Relaxed structures from a DFT study of an adlayer of NO on Si-terminated TaSi2(10-12)

They can include metastable forms and reference structures, such as a clean host or a free molecule. Learned potentials proposed many of the starting structures, and made any amorphous part.

A slab (N6O6Si60Ta27), relaxed in rev-vdW-DF2 with the first 45 atoms held:
99
Lattice="14.3049 0 0 -4.6427 10.6756 0 0 0 25" pbc="T T F"
Si 10.787 1.638 6
Si 6.519 2.264 6.038
Si -0.298 5.197 6
Si 9.74 5.822 6.038
Si 2.923 8.755 6
Si -1.344 9.381 6.038
Si 13.721 0.529 6.488
Si 2.636 4.087 6.488
Si 5.857 7.646 6.488
Ta 8.317 0.564 6.88
Si 4.068 1.101 6.86
Ta 11.538 4.123 6.88
Si 7.289 4.66 6.86
Ta 0.454 7.681 6.88
Si 10.509 8.218 6.86
Ta 0.257 3.004 7.31
Ta 3.478 6.563 7.31
Ta 6.698 10.121 7.31
Ta 1.67 0.107 7.74
Ta 4.891 3.665 7.74
Ta 8.112 7.224 7.74
Si 9.069 3.049 7.759
Si -2.015 6.607 7.759
Si 1.205 10.166 7.759
Si 12.182 1.921 8.132
Si 1.098 5.48 8.132
Si 4.319 9.038 8.132
Si 6.761 2.045 8.581
Si 2.493 2.671 8.62
Si 9.981 5.604 8.581
Si 5.714 6.229 8.62
Si -1.103 9.162 8.581
Si 8.935 9.788 8.62
Si 9.695 0.936 9.069
Si -1.389 4.494 9.069
Si 1.831 8.053 9.069
Si 0.042 1.508 9.442
Si 3.263 5.067 9.442
Si 6.483 8.625 9.442
Ta 4.291 0.971 9.461
Ta 7.512 4.53 9.461
Ta 10.733 8.088 9.461
Ta 10.536 3.411 9.891
Ta -0.548 6.97 9.891
Ta 2.672 10.528 9.891
Si 5.09 3.471 10.344
Si 8.238 6.994 10.296
Ta 4.07 7.614 10.273
Si -2.805 10.58 10.302
Ta 11.951 0.511 10.38
Ta 0.86 4.069 10.361
Si 11.413 5.871 10.642
Si 8.194 2.285 10.656
Si 0.324 9.423 10.687
Si 2.763 2.457 11.128
Si 9.23 9.573 11.136
Si 4.943 10.132 11.127
Si 12.774 3.055 11.177
Si 1.706 6.594 11.16
Si 5.997 6.065 11.309
Si 8.921 4.891 11.534
Si 5.651 1.32 11.692
Si -2.209 8.441 11.686
Ta 0.316 1.351 12.045
Si 10.291 1.952 12.05
Ta 3.597 4.968 12.073
Si -0.685 5.477 12.139
Ta 6.807 8.489 12.094
Si 2.519 8.991 12.146
Ta 9.775 7.298 12.301
Ta 3.277 0.218 12.46
Ta 6.597 3.76 12.597
Ta 7.938 0.931 12.803
Ta 11.115 4.521 12.851
Si 4.322 7.453 12.915
Ta 0.012 8.078 12.909
Si 12.218 0.327 13.088
Si 1.177 3.835 13.1
N 1.48 0.343 13.436
N 4.786 4.009 13.507
N 7.991 7.316 13.509
Si 3.165 2.573 13.605
Si 1.739 6.231 13.598
Si -2.198 6.747 13.554
Si 9.377 9.63 13.574
Si 5.008 9.804 13.553
Si 12.986 2.86 13.676
Si 1.23 10.545 13.747
Si 8.299 5.489 13.828
N 7.691 2.643 13.883
N -0.359 9.904 14.087
O 9.095 8.054 14.315
N 12.242 1.448 14.537
Si 10.132 2.881 14.455
O -3.613 10.124 14.496
O 4.311 3.281 14.671
O -0.628 8.711 14.776
O 8.536 2.817 15.041
O 10.986 1.675 15.258

A slab (N8O8Si60Ta27), relaxed in rev-vdW-DF2 with the first 45 atoms held:
103
Lattice="14.3049 0 0 -4.6427 10.6756 0 0 0 25" pbc="T T F"
Si 10.787 1.638 6
Si 6.519 2.264 6.038
Si -0.298 5.197 6
Si 9.74 5.822 6.038
Si 2.923 8.755 6
Si -1.344 9.381 6.038
Si 13.721 0.529 6.488
Si 2.636 4.087 6.488
Si 5.857 7.646 6.488
Ta 8.317 0.564 6.88
Si 4.068 1.101 6.86
Ta 11.538 4.123 6.88
Si 7.289 4.66 6.86
Ta 0.454 7.681 6.88
Si 10.509 8.218 6.86
Ta 0.257 3.004 7.31
Ta 3.478 6.563 7.31
Ta 6.698 10.121 7.31
Ta 1.67 0.107 7.74
Ta 4.891 3.665 7.74
Ta 8.112 7.224 7.74
Si 9.069 3.049 7.759
Si -2.015 6.607 7.759
Si 1.205 10.166 7.759
Si 12.182 1.921 8.132
Si 1.098 5.48 8.132
Si 4.319 9.038 8.132
Si 6.761 2.045 8.581
Si 2.493 2.671 8.62
Si 9.981 5.604 8.581
Si 5.714 6.229 8.62
Si -1.103 9.162 8.581
Si 8.935 9.788 8.62
Si 9.695 0.936 9.069
Si -1.389 4.494 9.069
Si 1.831 8.053 9.069
Si 0.042 1.508 9.442
Si 3.263 5.067 9.442
Si 6.483 8.625 9.442
Ta 4.291 0.971 9.461
Ta 7.512 4.53 9.461
Ta 10.733 8.088 9.461
Ta 10.536 3.411 9.891
Ta -0.548 6.97 9.891
Ta 2.672 10.528 9.891
Si 5.042 3.449 10.341
Ta 0.837 4.083 10.343
Si 8.259 6.99 10.321
Ta 4.072 7.609 10.307
Si -2.832 10.566 10.265
Ta 11.951 0.527 10.389
Si 8.176 2.296 10.657
Si 11.415 5.867 10.679
Si 0.329 9.426 10.678
Si 5.939 5.98 11.145
Si 2.741 2.478 11.164
Si 1.677 6.584 11.227
Si 9.198 9.546 11.152
Si 4.929 10.143 11.17
Si 12.803 3.104 11.297
Si 5.654 1.341 11.625
Si -2.132 8.36 11.611
Si 8.932 4.853 11.673
Ta 0.347 1.377 12.02
Si 10.281 1.827 11.951
Si -0.792 5.576 12.081
Ta 6.751 8.475 12.052
Si 2.519 8.988 12.123
Ta 3.253 0.174 12.308
Ta 3.561 4.927 12.258
Ta 9.701 7.33 12.427
Ta 6.617 3.718 12.475
Ta 7.881 0.945 12.828
Ta 11.137 4.637 12.961
Si 4.425 7.397 12.951
Ta 0.137 8.037 12.973
Si 12.447 0.142 13.226
N 1.585 0.168 13.348
Si 1.698 3.187 13.404
N 7.928 7.378 13.436
N 4.785 3.632 13.51
Si 4.817 9.713 13.614
Si 9.979 9.708 13.606
Si 5.496 0.046 13.734
Si -1.187 2.728 13.734
Si 6.539 6.079 13.676
N 7.735 2.672 13.837
Si 1.565 5.77 13.832
Si 3.866 2.143 13.934
N 10.938 6.457 13.933
Si -2.421 7.968 14.072
Si 10.118 2.594 14.23
O 4.371 4.782 14.233
N 0.786 4.314 14.409
N 12.273 1.391 14.534
N 1.048 7.508 14.539
O -0.564 3.963 14.769
O 10.7 5.362 14.796
O 7.438 6.987 14.809
O 4.87 1.169 14.889
O 8.624 2.987 14.92
O 11.013 1.62 15.257
O 1.927 6.758 15.257

A slab (N8O8Si60Ta27), relaxed in rev-vdW-DF2 with the first 45 atoms held:
103
Lattice="14.3049 0 0 -4.6427 10.6756 0 0 0 25" pbc="T T F"
Si 10.787 1.638 6
Si 6.519 2.264 6.038
Si -0.298 5.197 6
Si 9.74 5.822 6.038
Si 2.923 8.755 6
Si -1.344 9.381 6.038
Si 13.721 0.529 6.488
Si 2.636 4.087 6.488
Si 5.857 7.646 6.488
Ta 8.317 0.564 6.88
Si 4.068 1.101 6.86
Ta 11.538 4.123 6.88
Si 7.289 4.66 6.86
Ta 0.454 7.681 6.88
Si 10.509 8.218 6.86
Ta 0.257 3.004 7.31
Ta 3.478 6.563 7.31
Ta 6.698 10.121 7.31
Ta 1.67 0.107 7.74
Ta 4.891 3.665 7.74
Ta 8.112 7.224 7.74
Si 9.069 3.049 7.759
Si -2.015 6.607 7.759
Si 1.205 10.166 7.759
Si 12.182 1.921 8.132
Si 1.098 5.48 8.132
Si 4.319 9.038 8.132
Si 6.761 2.045 8.581
Si 2.493 2.671 8.62
Si 9.981 5.604 8.581
Si 5.714 6.229 8.62
Si -1.103 9.162 8.581
Si 8.935 9.788 8.62
Si 9.695 0.936 9.069
Si -1.389 4.494 9.069
Si 1.831 8.053 9.069
Si 0.042 1.508 9.442
Si 3.263 5.067 9.442
Si 6.483 8.625 9.442
Ta 4.291 0.971 9.461
Ta 7.512 4.53 9.461
Ta 10.733 8.088 9.461
Ta 10.536 3.411 9.891
Ta -0.548 6.97 9.891
Ta 2.672 10.528 9.891
Si 5.062 3.456 10.31
Si 8.257 6.995 10.298
Si -2.844 10.565 10.308
Ta 11.956 0.535 10.367
Ta 0.851 4.099 10.414
Ta 4.087 7.628 10.352
Si 8.177 2.318 10.615
Si 11.405 5.899 10.685
Si 0.281 9.422 10.694
Si 2.768 2.442 11.149
Si 12.758 3.078 11.198
Si 5.955 6.017 11.194
Si 1.69 6.621 11.162
Si 9.164 9.578 11.21
Si 4.928 10.197 11.172
Si 8.961 4.934 11.635
Si -2.131 8.463 11.591
Si 5.664 1.293 11.654
Ta 0.257 1.364 12.018
Si 10.297 1.788 12.003
Ta 3.568 4.863 12.045
Si 2.405 8.963 12.019
Si -0.788 5.561 12.127
Ta 6.743 8.469 12.066
Ta 3.295 0.211 12.384
Ta 9.74 7.361 12.371
Ta 6.53 3.795 12.529
Ta 7.901 1.018 12.848
Ta 11.18 4.763 13.005
Si 4.32 7.806 13
Ta 0.105 7.949 12.996
Si 1.143 3.835 13.101
Si 12.384 0.562 13.271
Si 7.346 6.214 13.261
Si -3.719 9.859 13.302
N 4.762 3.797 13.417
Si 2.993 2.36 13.646
N 3.558 6.339 13.61
N 7.814 2.884 13.722
Si -1.212 3.074 13.683
N 6.832 9.784 13.659
Si 0.796 10.402 13.699
Si 1.704 6.069 13.772
N 10.749 6.642 14.043
Si -2.396 8.023 13.977
Si 10.136 2.739 14.223
Si 4.44 9.845 14.208
N 6.977 0.104 14.491
N 12.373 1.71 14.626
O 4.25 3.141 14.557
O 10.777 5.467 14.833
O 8.607 3.082 14.89
N 0.451 8.015 14.905
O 6.018 9.811 14.866
O 2.913 6.186 14.975
O 3.081 9.842 15.294
O 11.119 1.983 15.351
O 0.614 8.045 16.075

A slab (N10O10Si60Ta27), relaxed in rev-vdW-DF2 with the first 45 atoms held:
107
Lattice="14.3049 0 0 -4.6427 10.6756 0 0 0 25" pbc="T T F"
Si 10.787 1.638 6
Si 6.519 2.264 6.038
Si -0.298 5.197 6
Si 9.74 5.822 6.038
Si 2.923 8.755 6
Si -1.344 9.381 6.038
Si 13.721 0.529 6.488
Si 2.636 4.087 6.488
Si 5.857 7.646 6.488
Ta 8.317 0.564 6.88
Si 4.068 1.101 6.86
Ta 11.538 4.123 6.88
Si 7.289 4.66 6.86
Ta 0.454 7.681 6.88
Si 10.509 8.218 6.86
Ta 0.257 3.004 7.31
Ta 3.478 6.563 7.31
Ta 6.698 10.121 7.31
Ta 1.67 0.107 7.74
Ta 4.891 3.665 7.74
Ta 8.112 7.224 7.74
Si 9.069 3.049 7.759
Si -2.015 6.607 7.759
Si 1.205 10.166 7.759
Si 12.182 1.921 8.132
Si 1.098 5.48 8.132
Si 4.319 9.038 8.132
Si 6.761 2.045 8.581
Si 2.493 2.671 8.62
Si 9.981 5.604 8.581
Si 5.714 6.229 8.62
Si -1.103 9.162 8.581
Si 8.935 9.788 8.62
Si 9.695 0.936 9.069
Si -1.389 4.494 9.069
Si 1.831 8.053 9.069
Si 0.042 1.508 9.442
Si 3.263 5.067 9.442
Si 6.483 8.625 9.442
Ta 4.291 0.971 9.461
Ta 7.512 4.53 9.461
Ta 10.733 8.088 9.461
Ta 10.536 3.411 9.891
Ta -0.548 6.97 9.891
Ta 2.672 10.528 9.891
Si 5.047 3.442 10.321
Si 8.26 6.992 10.294
Ta 4.093 7.635 10.327
Ta 11.94 0.538 10.355
Ta 0.84 4.086 10.367
Si -2.819 10.58 10.373
Si 8.165 2.323 10.618
Si 11.407 5.9 10.688
Si 0.278 9.435 10.707
Si 9.144 9.582 11.146
Si 2.754 2.372 11.156
Si 5.955 6.026 11.199
Si 1.701 6.581 11.168
Si 4.932 10.199 11.167
Si 12.743 3.144 11.26
Si -2.091 8.434 11.542
Si 5.641 1.275 11.677
Si 8.956 4.95 11.654
Ta 0.204 1.436 11.988
Si 10.284 1.811 12.002
Si 2.437 8.932 12
Ta 3.538 4.846 12.088
Si -0.785 5.514 12.068
Ta 6.762 8.481 12.05
Ta 9.764 7.391 12.358
Ta 6.564 3.792 12.481
Ta 3.291 0.154 12.572
Ta 7.901 1.002 12.857
Ta 11.149 4.791 13.014
Si 4.38 7.803 12.974
Ta 0.159 7.892 12.968
Si 1.426 3.464 13.096
Si 12.353 0.604 13.259
Si 7.38 6.202 13.256
N 4.779 3.665 13.405
Si -3.947 10.031 13.379
N 3.724 6.298 13.564
N 6.877 9.781 13.642
N 7.784 2.865 13.726
Si 0.91 10.32 13.702
Si 3.535 2.37 13.765
Si -1.258 3.074 13.824
Si 1.568 5.884 13.868
Si -2.221 7.936 13.854
N 10.828 6.724 14.043
Si 10.095 2.771 14.233
Si 4.504 9.829 14.196
N -2.326 9.63 14.395
N 7.054 0.061 14.53
N 0.895 4.373 14.536
N 12.281 1.694 14.655
O 4.42 3.344 14.846
O 10.768 5.537 14.83
O 2.932 6.288 14.791
O 8.559 3.107 14.886
O -0.462 4.139 14.924
N 0.38 7.973 14.893
O 6.074 9.802 14.855
O -3.671 9.976 15.037
O 3.181 9.809 15.314
O 11.013 1.942 15.357
O 0.486 8.004 16.068

A slab (N10O10Si60Ta27), relaxed in rev-vdW-DF2 with the first 45 atoms held:
107
Lattice="14.3049 0 0 -4.6427 10.6756 0 0 0 25" pbc="T T F"
Si 10.787 1.638 6
Si 6.519 2.264 6.038
Si -0.298 5.197 6
Si 9.74 5.822 6.038
Si 2.923 8.755 6
Si -1.344 9.381 6.038
Si 13.721 0.529 6.488
Si 2.636 4.087 6.488
Si 5.857 7.646 6.488
Ta 8.317 0.564 6.88
Si 4.068 1.101 6.86
Ta 11.538 4.123 6.88
Si 7.289 4.66 6.86
Ta 0.454 7.681 6.88
Si 10.509 8.218 6.86
Ta 0.257 3.004 7.31
Ta 3.478 6.563 7.31
Ta 6.698 10.121 7.31
Ta 1.67 0.107 7.74
Ta 4.891 3.665 7.74
Ta 8.112 7.224 7.74
Si 9.069 3.049 7.759
Si -2.015 6.607 7.759
Si 1.205 10.166 7.759
Si 12.182 1.921 8.132
Si 1.098 5.48 8.132
Si 4.319 9.038 8.132
Si 6.761 2.045 8.581
Si 2.493 2.671 8.62
Si 9.981 5.604 8.581
Si 5.714 6.229 8.62
Si -1.103 9.162 8.581
Si 8.935 9.788 8.62
Si 9.695 0.936 9.069
Si -1.389 4.494 9.069
Si 1.831 8.053 9.069
Si 0.042 1.508 9.442
Si 3.263 5.067 9.442
Si 6.483 8.625 9.442
Ta 4.291 0.971 9.461
Ta 7.512 4.53 9.461
Ta 10.733 8.088 9.461
Ta 10.536 3.411 9.891
Ta -0.548 6.97 9.891
Ta 2.672 10.528 9.891
Si 5.047 3.447 10.316
Ta 0.83 4.094 10.285
Si 8.288 6.996 10.292
Si -2.832 10.58 10.305
Ta 11.941 0.519 10.361
Ta 4.088 7.628 10.368
Si 8.172 2.306 10.616
Si 11.446 5.871 10.662
Si 0.297 9.432 10.737
Si 2.761 2.454 11.169
Si 12.755 3.079 11.218
Si 6.01 6.013 11.182
Si 9.166 9.56 11.2
Si 4.873 10.175 11.22
Si 1.7 6.606 11.28
Si 8.997 4.881 11.634
Si -2.069 8.486 11.562
Si 5.634 1.304 11.66
Si 10.279 1.764 12.024
Ta 6.718 8.467 12.02
Si 2.412 9.004 12.017
Ta 0.243 1.337 12.062
Ta 3.545 4.93 12.065
Si -0.712 5.567 12.147
Ta 3.177 0.254 12.429
Ta 9.754 7.332 12.418
Ta 6.584 3.761 12.46
Si 1.219 3.732 12.743
Ta 7.84 0.989 12.869
Ta 11.217 4.694 12.971
Si 4.501 7.194 13.109
Ta 0.166 7.983 13.069
Si 12.322 0.498 13.323
N 4.807 3.761 13.363
N 7.968 7.375 13.415
N 1.583 0.464 13.541
N 6.58 9.823 13.563
N 7.764 2.847 13.744
Si 6.663 6.163 13.653
Si -4.164 9.779 13.684
Si -1.19 2.962 13.921
N 11.106 6.542 13.854
Si -2.361 8.104 14.001
Si 4.082 9.325 13.951
Si 5.195 0.27 14.1
Si 10.146 2.748 14.251
O 8.885 8.11 14.27
N 0.964 4.155 14.396
N 6.913 0.166 14.53
Si 2.401 5.119 14.542
N 1.153 7.298 14.463
O 5.605 9.888 14.582
N 12.275 1.594 14.711
Si 4.268 3.107 14.764
O 10.801 5.521 14.787
O 8.58 3.016 14.88
O -0.164 3.71 15.11
O 4.67 1.607 15.154
O 2.902 9.711 15.15
O 1.957 6.617 15.293
O 10.996 1.871 15.389
O 3.368 4.148 15.618

A slab (N10O10Si60Ta27), relaxed in rev-vdW-DF2 with the first 45 atoms held:
107
Lattice="14.3049 0 0 -4.6427 10.6756 0 0 0 25" pbc="T T F"
Si 10.787 1.638 6
Si 6.519 2.264 6.038
Si -0.298 5.197 6
Si 9.74 5.822 6.038
Si 2.923 8.755 6
Si -1.344 9.381 6.038
Si 13.721 0.529 6.488
Si 2.636 4.087 6.488
Si 5.857 7.646 6.488
Ta 8.317 0.564 6.88
Si 4.068 1.101 6.86
Ta 11.538 4.123 6.88
Si 7.289 4.66 6.86
Ta 0.454 7.681 6.88
Si 10.509 8.218 6.86
Ta 0.257 3.004 7.31
Ta 3.478 6.563 7.31
Ta 6.698 10.121 7.31
Ta 1.67 0.107 7.74
Ta 4.891 3.665 7.74
Ta 8.112 7.224 7.74
Si 9.069 3.049 7.759
Si -2.015 6.607 7.759
Si 1.205 10.166 7.759
Si 12.182 1.921 8.132
Si 1.098 5.48 8.132
Si 4.319 9.038 8.132
Si 6.761 2.045 8.581
Si 2.493 2.671 8.62
Si 9.981 5.604 8.581
Si 5.714 6.229 8.62
Si -1.103 9.162 8.581
Si 8.935 9.788 8.62
Si 9.695 0.936 9.069
Si -1.389 4.494 9.069
Si 1.831 8.053 9.069
Si 0.042 1.508 9.442
Si 3.263 5.067 9.442
Si 6.483 8.625 9.442
Ta 4.291 0.971 9.461
Ta 7.512 4.53 9.461
Ta 10.733 8.088 9.461
Ta 10.536 3.411 9.891
Ta -0.548 6.97 9.891
Ta 2.672 10.528 9.891
Ta 11.923 0.529 10.339
Si 5.044 3.426 10.31
Ta 0.836 4.098 10.35
Si 8.293 6.985 10.326
Ta 4.091 7.604 10.332
Si -2.822 10.582 10.351
Si 8.166 2.303 10.627
Si 11.396 5.886 10.668
Si 0.303 9.442 10.741
Si 1.743 6.608 11.115
Si 9.134 9.557 11.134
Si 2.696 2.403 11.191
Si 5.987 5.987 11.201
Si 4.896 10.166 11.197
Si 12.761 3.164 11.273
Si -2.059 8.415 11.523
Si 5.616 1.238 11.698
Si 8.969 4.888 11.672
Ta 0.211 1.421 11.993
Si 10.263 1.776 12.012
Si -0.757 5.523 12.048
Ta 6.72 8.456 12.019
Si 2.487 8.957 12.025
Ta 3.553 4.836 12.059
Ta 3.193 0.134 12.54
Ta 6.562 3.711 12.499
Ta 9.711 7.422 12.543
Ta 7.872 0.949 12.869
Ta 0.229 7.936 12.93
Ta 11.17 4.819 13.025
Si 4.465 7.174 13.03
Si 12.342 0.598 13.238
Si 1.395 5.541 13.321
N 4.763 3.74 13.386
N 7.832 7.323 13.441
Si -4.032 10.035 13.393
Si 1.72 2.986 13.465
N 6.748 9.85 13.529
Si 6.588 6.072 13.665
N 7.75 2.799 13.771
Si -1.195 3.004 13.788
Si 3.961 2.31 13.886
Si -2.043 8.03 13.911
Si 4.332 9.348 13.864
N 11.122 6.707 13.973
Si 0.78 10.656 14.021
Si 10.139 2.788 14.233
O 8.742 7.951 14.31
N -2.258 9.742 14.363
N 0.99 4.274 14.508
N 12.296 1.668 14.644
O 5.802 9.878 14.586
N 2.469 10.667 14.567
O 10.837 5.617 14.842
N 0.795 7.837 14.789
O 4.83 1.306 14.909
O 8.576 2.971 14.896
O -0.381 4.027 14.886
O -3.599 10.017 15.014
O 3.16 9.56 15.113
O 11.042 1.927 15.347
O 1.068 7.696 15.927

A slab (N10O10Si60Ta27), relaxed in rev-vdW-DF2 with the first 45 atoms held:
107
Lattice="14.3049 0 0 -4.6427 10.6756 0 0 0 25" pbc="T T F"
Si 10.787 1.638 6
Si 6.519 2.264 6.038
Si -0.298 5.197 6
Si 9.74 5.822 6.038
Si 2.923 8.755 6
Si -1.344 9.381 6.038
Si 13.721 0.529 6.488
Si 2.636 4.087 6.488
Si 5.857 7.646 6.488
Ta 8.317 0.564 6.88
Si 4.068 1.101 6.86
Ta 11.538 4.123 6.88
Si 7.289 4.66 6.86
Ta 0.454 7.681 6.88
Si 10.509 8.218 6.86
Ta 0.257 3.004 7.31
Ta 3.478 6.563 7.31
Ta 6.698 10.121 7.31
Ta 1.67 0.107 7.74
Ta 4.891 3.665 7.74
Ta 8.112 7.224 7.74
Si 9.069 3.049 7.759
Si -2.015 6.607 7.759
Si 1.205 10.166 7.759
Si 12.182 1.921 8.132
Si 1.098 5.48 8.132
Si 4.319 9.038 8.132
Si 6.761 2.045 8.581
Si 2.493 2.671 8.62
Si 9.981 5.604 8.581
Si 5.714 6.229 8.62
Si -1.103 9.162 8.581
Si 8.935 9.788 8.62
Si 9.695 0.936 9.069
Si -1.389 4.494 9.069
Si 1.831 8.053 9.069
Si 0.042 1.508 9.442
Si 3.263 5.067 9.442
Si 6.483 8.625 9.442
Ta 4.291 0.971 9.461
Ta 7.512 4.53 9.461
Ta 10.733 8.088 9.461
Ta 10.536 3.411 9.891
Ta -0.548 6.97 9.891
Ta 2.672 10.528 9.891
Si 5.053 3.45 10.301
Si 8.283 6.994 10.325
Ta 4.088 7.626 10.349
Si -2.839 10.564 10.345
Ta 11.941 0.535 10.357
Ta 0.85 4.088 10.403
Si 8.171 2.32 10.624
Si 11.415 5.888 10.671
Si 0.297 9.438 10.687
Si 1.711 6.611 11.137
Si 2.75 2.393 11.153
Si 12.74 3.092 11.188
Si 5.986 6.015 11.208
Si 9.147 9.562 11.17
Si 4.919 10.209 11.182
Si -2.094 8.445 11.54
Si 8.979 4.885 11.635
Si 5.627 1.296 11.68
Ta 0.229 1.39 11.981
Si 10.261 1.792 11.994
Ta 3.55 4.832 12.034
Ta 6.723 8.466 12.038
Si 2.432 8.972 12.012
Si -0.774 5.541 12.099
Ta 3.266 0.158 12.532
Ta 6.481 3.755 12.526
Ta 9.725 7.412 12.52
Ta 7.886 1.01 12.859
Ta 0.177 7.947 12.932
Ta 11.163 4.755 12.989
Si 4.353 7.709 13.01
Si 1.144 3.799 13.087
Si 12.397 0.583 13.274
N 4.696 3.716 13.401
Si -3.879 10.021 13.395
N 7.903 7.289 13.466
N 3.518 6.275 13.62
N 6.772 9.86 13.589
Si 3.018 2.364 13.692
Si -1.223 3.079 13.675
Si 6.546 6.196 13.707
Si 0.864 10.407 13.71
N 7.742 2.889 13.754
Si 1.662 6.021 13.775
Si -2.178 7.966 13.874
N 11.081 6.584 13.993
Si 10.114 2.751 14.22
Si 4.421 9.774 14.157
O 8.779 7.971 14.317
N 7.02 0.105 14.545
N -2.261 9.635 14.466
N 12.354 1.725 14.624
O 4.21 3.202 14.633
O 10.767 5.498 14.844
O 6 9.822 14.813
O 8.561 3.024 14.891
N 0.38 8.054 14.864
O 2.873 6.138 14.98
O -3.627 10.002 15.049
O 11.097 1.983 15.339
O 3.119 9.804 15.302
O 0.473 8.099 16.039

A slab (N12O12Si60Ta27), relaxed in rev-vdW-DF2 with the first 45 atoms held:
111
Lattice="14.3049 0 0 -4.6427 10.6756 0 0 0 25" pbc="T T F"
Si 10.787 1.638 6
Si 6.519 2.264 6.038
Si -0.298 5.197 6
Si 9.74 5.822 6.038
Si 2.923 8.755 6
Si -1.344 9.381 6.038
Si 13.721 0.529 6.488
Si 2.636 4.087 6.488
Si 5.857 7.646 6.488
Ta 8.317 0.564 6.88
Si 4.068 1.101 6.86
Ta 11.538 4.123 6.88
Si 7.289 4.66 6.86
Ta 0.454 7.681 6.88
Si 10.509 8.218 6.86
Ta 0.257 3.004 7.31
Ta 3.478 6.563 7.31
Ta 6.698 10.121 7.31
Ta 1.67 0.107 7.74
Ta 4.891 3.665 7.74
Ta 8.112 7.224 7.74
Si 9.069 3.049 7.759
Si -2.015 6.607 7.759
Si 1.205 10.166 7.759
Si 12.182 1.921 8.132
Si 1.098 5.48 8.132
Si 4.319 9.038 8.132
Si 6.761 2.045 8.581
Si 2.493 2.671 8.62
Si 9.981 5.604 8.581
Si 5.714 6.229 8.62
Si -1.103 9.162 8.581
Si 8.935 9.788 8.62
Si 9.695 0.936 9.069
Si -1.389 4.494 9.069
Si 1.831 8.053 9.069
Si 0.042 1.508 9.442
Si 3.263 5.067 9.442
Si 6.483 8.625 9.442
Ta 4.291 0.971 9.461
Ta 7.512 4.53 9.461
Ta 10.733 8.088 9.461
Ta 10.536 3.411 9.891
Ta -0.548 6.97 9.891
Ta 2.672 10.528 9.891
Ta 11.95 0.528 10.344
Si 5.035 3.455 10.289
Ta 0.855 4.063 10.348
Si 8.297 7.029 10.346
Ta 4.086 7.642 10.302
Si -2.873 10.52 10.334
Si 8.179 2.313 10.601
Si 11.422 5.876 10.666
Si 0.263 9.401 10.661
Si 2.761 2.397 11.097
Si 12.757 3.083 11.216
Si 5.963 6.033 11.168
Si 1.73 6.586 11.213
Si 4.932 10.234 11.151
Si 9.181 9.593 11.342
Si 8.947 4.88 11.593
Si 5.656 1.298 11.67
Si -2.136 8.398 11.656
Si 2.409 8.913 11.938
Si 10.328 1.863 11.984
Ta 3.581 4.906 12.034
Ta 0.267 1.428 12.059
Si -0.788 5.48 12.063
Ta 6.714 8.506 12.063
Ta 3.302 0.157 12.399
Ta 6.521 3.702 12.469
Ta 9.585 7.32 12.707
Ta 7.929 1.014 12.845
Si 1.289 3.703 12.913
Ta 11.11 4.608 12.882
Si 4.351 8.003 12.922
Ta 0.181 7.888 12.988
Si 12.408 0.664 13.314
N 4.715 3.629 13.325
N 1.478 0.386 13.544
N 7.55 7.199 13.513
Si 3.16 2.503 13.57
Si 6.262 5.972 13.649
N 4.27 6.364 13.637
N 6.838 9.898 13.616
Si 0.962 10.263 13.576
N 7.776 2.868 13.74
Si -1.174 3.149 13.884
Si 1.843 5.935 13.87
N 11.018 6.364 14.009
Si -3.653 9.437 14.036
Si 9.975 2.61 14.236
Si -1.975 7.495 14.203
O 2.595 0.995 14.332
Si 4.577 9.957 14.252
O 8.561 7.556 14.434
N 7.049 0.052 14.479
N 0.984 4.494 14.488
N 12.314 1.776 14.698
O 4.296 3.057 14.665
O 10.7 5.226 14.787
O 3.266 6.309 14.771
O 8.521 3.159 14.918
N 0.651 7.873 14.883
O 6.134 9.788 14.908
O -0.342 4.239 14.985
N -2.323 8.903 15.164
O 3.179 9.841 15.297
O 11.031 2.026 15.388
O -3.79 9.095 15.661
O 0.883 7.879 16.04
